Relaxed structures: Fm-3m Pt(111) on Pmmn Cu3Sn(100)

4 cells of Pt(111) on 1 of Cu3Sn(100), with [1-21] along [001]; the film is strained by −1.3% and −1.9% in the plane and +2.4% along its normal. The learned potential PET-MAD placed the film on the substrate, for up to three pairs of terminations. DFT then relaxed up to 6 Å on each side of the interface, with the rest of the substrate held and the rest of the film rigid, and the same atoms of each slab alone.

The interface (18 Cu, 24 Pt and 6 Sn atoms), relaxed in r2SCAN+rVV10:
48
Lattice="4.7566 0 0 0 5.4595 0 0 0 38.4" pbc="T T F"
Sn 3.991 2.734 6.86
Cu 3.821 0.003 7.197
Cu 1.628 1.413 7.195
Cu 1.627 4.05 7.196
Cu 3.155 4.039 9.249
Sn 0.779 0.002 9.26
Cu 3.153 1.422 9.251
Cu 0.868 2.732 9.266
Cu 3.798 0 11.366
Cu 1.64 1.387 11.382
Sn 4.007 2.73 11.422
Cu 1.639 4.073 11.382
Sn 0.737 0 13.517
Cu 3.109 1.329 13.527
Cu 0.965 2.73 13.531
Cu 3.109 4.13 13.527
Sn 3.996 2.729 15.645
Cu 3.792 0 15.685
Cu 1.637 1.388 15.669
Cu 1.637 4.07 15.669
Cu 3.139 1.417 17.806
Cu 0.85 2.729 17.803
Cu 3.139 4.041 17.807
Sn 0.769 5.459 17.774
Pt 3.967 2.729 19.933
Pt 3.93 5.459 19.945
Pt 1.584 1.379 19.964
Pt 1.584 4.079 19.964
Pt 4.755 1.364 22.296
Pt 2.379 2.729 22.298
Pt 4.755 4.093 22.296
Pt 2.381 5.459 22.301
Pt 3.202 1.364 24.615
Pt 0.824 2.728 24.615
Pt 3.202 4.093 24.615
Pt 0.822 5.458 24.615
Pt 1.628 1.363 26.914
Pt 4.006 2.728 26.914
Pt 1.628 4.092 26.914
Pt 4.006 5.457 26.914
Pt 0.043 1.36 29.219
Pt 2.421 2.725 29.219
Pt 0.043 4.09 29.219
Pt 2.421 5.455 29.219
Pt 3.216 1.362 31.565
Pt 0.837 2.727 31.565
Pt 3.216 4.092 31.565
Pt 0.837 5.457 31.565

The slab of Pmmn Cu3Sn(100) alone (18 Cu and 6 Sn atoms), relaxed in r2SCAN+rVV10:
24
Lattice="4.7566 0 0 0 5.4595 0 0 0 25.6" pbc="T T F"
Sn 3.991 2.734 7.209
Cu 3.821 0.003 7.547
Cu 1.628 1.413 7.545
Cu 1.627 4.05 7.546
Sn 0.779 0.002 9.609
Cu 3.153 1.422 9.6
Cu 0.868 2.732 9.616
Cu 3.155 4.039 9.599
Cu 3.798 0 11.716
Cu 1.64 1.387 11.732
Cu 1.639 4.073 11.731
Sn 4.007 2.73 11.771
Sn 0.72 0.001 13.851
Cu 3.108 1.336 13.907
Cu 0.964 2.73 13.909
Cu 3.107 4.125 13.906
Cu 1.602 1.304 16.042
Sn 3.999 2.731 16.044
Cu 1.602 4.158 16.042
Cu 3.886 0.001 16.059
Cu 3.119 1.351 18.121
Cu 0.926 2.731 18.126
Cu 3.119 4.112 18.121
Sn 0.765 0.001 18.43

The strained slab of Fm-3m Pt(111) alone (24 Pt atoms), relaxed in r2SCAN+rVV10:
24
Lattice="4.7566 0 0 0 5.4595 0 0 0 25.6" pbc="T T F"
Pt 3.916 0.01 7.04
Pt 1.538 1.375 7.039
Pt 3.916 2.74 7.039
Pt 1.538 4.105 7.039
Pt 2.372 0.003 9.353
Pt 4.751 1.368 9.353
Pt 2.372 2.733 9.352
Pt 4.751 4.098 9.352
Pt 3.194 1.363 11.648
Pt 0.816 2.728 11.648
Pt 3.194 4.093 11.648
Pt 0.815 5.457 11.648
Pt 1.621 1.361 13.949
Pt 3.999 2.726 13.949
Pt 1.621 4.091 13.949
Pt 3.999 5.455 13.949
Pt 0.035 1.358 16.254
Pt 2.414 2.723 16.254
Pt 0.035 4.088 16.254
Pt 2.414 5.453 16.254
Pt 3.208 1.36 18.6
Pt 0.83 2.725 18.6
Pt 3.208 4.09 18.6
Pt 0.83 5.455 18.6
